Relaxed surfaces of Ti3AlN (Pm-3m)

Miller indices refer to the conventional cell with roughly a = 4.1 Å. A slab's termination, or an adsorbate's site, needn't be the most stable one. Unless it was free, the lattice is the bulk crystal's, which may come from another functional.

A (100) slab (3 Al, 3 N and 9 Ti atoms), relaxed in r2SCAN with the first 7 atoms held:
15
Lattice="4.1114 0 0 0 4.1114 0 0 0 24.9785" pbc="T T F"
Al 0 0 6.184
Ti 2.056 2.056 6.154
N 2.056 2.056 8.147
Ti 2.056 0 8.217
Ti 0 2.056 8.217
Al 0 0 10.211
Ti 2.056 2.056 10.211
Ti 2.056 0 12.267
Ti 0 2.056 12.267
N 2.056 2.056 12.267
Al 0 0 14.349
Ti 2.056 2.056 14.323
Ti 2.056 0 16.216
Ti 0 2.056 16.216
N 2.056 2.056 16.535

A (100) slab with H added as an adsorbate (12 Al, 1 H, 12 N and 36 Ti atoms), relaxed in r2SCAN with the first 28 atoms held:
61
Lattice="8.2228 0 0 0 8.2228 0 0 0 24.9785" pbc="T T F"
Al 0 0 6.184
Al 4.111 0 6.184
Ti 2.056 2.056 6.154
Ti 6.167 2.056 6.154
Al 0 4.111 6.184
Al 4.111 4.111 6.184
Ti 2.056 6.167 6.154
Ti 6.167 6.167 6.154
N 2.056 2.056 8.147
N 6.167 2.056 8.147
N 2.056 6.167 8.147
N 6.167 6.167 8.147
Ti 2.056 0 8.217
Ti 6.167 0 8.217
Ti 0 2.056 8.217
Ti 4.111 2.056 8.217
Ti 2.056 4.111 8.217
Ti 6.167 4.111 8.217
Ti 0 6.167 8.217
Ti 4.111 6.167 8.217
Al 0 0 10.211
Al 4.111 0 10.211
Ti 2.056 2.056 10.211
Ti 6.167 2.056 10.211
Al 0 4.111 10.211
Al 4.111 4.111 10.211
Ti 2.056 6.167 10.211
Ti 6.167 6.167 10.211
Ti 2.037 0 12.213
Ti 6.186 0 12.213
Ti 0 2.037 12.213
Ti 0 6.186 12.213
Ti 4.111 2.036 12.336
N 2.06 2.06 12.271
N 6.163 2.06 12.271
Ti 2.036 4.111 12.336
Ti 6.187 4.111 12.336
N 2.06 6.163 12.271
Ti 4.111 6.187 12.336
N 6.163 6.163 12.271
Al 0 0 14.327
Ti 1.966 1.966 14.329
Ti 6.257 1.966 14.329
Al 4.111 4.111 14.317
Ti 1.966 6.257 14.329
Ti 6.257 6.257 14.329
Al 4.111 0 14.351
Al 0 4.111 14.351
Ti 4.111 2.057 16.141
Ti 2.057 4.111 16.141
Ti 6.166 4.111 16.141
Ti 4.111 6.166 16.141
Ti 2.061 0 16.303
Ti 6.162 0 16.303
Ti 0 2.061 16.303
Ti 0 6.162 16.303
N 2.075 2.075 16.54
N 6.148 2.075 16.54
N 2.075 6.148 16.54
N 6.148 6.148 16.54
H 0 0 16.974

A (100) slab with H added as an adsorbate (12 Al, 1 H, 12 N and 36 Ti atoms), relaxed in r2SCAN with the first 32 atoms held:
61
Lattice="8.2228 0 0 0 8.2228 0 0 0 24.9785" pbc="T T F"
N 2.056 2.056 5.944
N 6.167 2.056 5.944
N 2.056 6.167 5.944
N 6.167 6.167 5.944
Ti 2.056 0 6.263
Ti 6.167 0 6.263
Ti 0 2.056 6.263
Ti 4.111 2.056 6.263
Ti 2.056 4.111 6.263
Ti 6.167 4.111 6.263
Ti 0 6.167 6.263
Ti 4.111 6.167 6.263
Al 0 0 8.129
Al 4.111 0 8.129
Al 0 4.111 8.129
Al 4.111 4.111 8.129
Ti 2.056 2.056 8.156
Ti 6.167 2.056 8.156
Ti 2.056 6.167 8.156
Ti 6.167 6.167 8.156
Ti 2.056 0 10.211
Ti 6.167 0 10.211
Ti 0 2.056 10.211
N 2.056 2.056 10.211
Ti 4.111 2.056 10.211
N 6.167 2.056 10.211
Ti 2.056 4.111 10.211
Ti 6.167 4.111 10.211
Ti 0 6.167 10.211
N 2.056 6.167 10.211
Ti 4.111 6.167 10.211
N 6.167 6.167 10.211
Al 0 0 12.246
Al 4.111 0 12.246
Ti 2.056 2.121 12.279
Ti 6.167 2.105 12.263
Al 0.005 4.111 12.274
Al 4.107 4.111 12.274
Ti 2.056 6.102 12.279
Ti 6.167 6.118 12.263
Ti 2.056 0 14.175
Ti 6.167 0 14.19
Ti 0.002 2.045 14.28
Ti 4.109 2.045 14.28
N 6.167 2.059 14.314
Ti 6.167 4.111 14.331
Ti 0.002 6.178 14.28
Ti 4.109 6.178 14.28
N 6.167 6.164 14.314
N 2.056 2.057 14.361
Ti 2.056 4.112 14.364
N 2.056 6.166 14.36
Al 4.181 0 16.233
Al 8.153 0 16.233
Ti 2.056 1.74 16.348
Ti 6.167 2.098 16.321
Al 0.024 4.112 16.316
Al 4.087 4.112 16.316
Ti 6.167 6.125 16.321
Ti 2.056 6.484 16.348
H 2.056 0 17.34
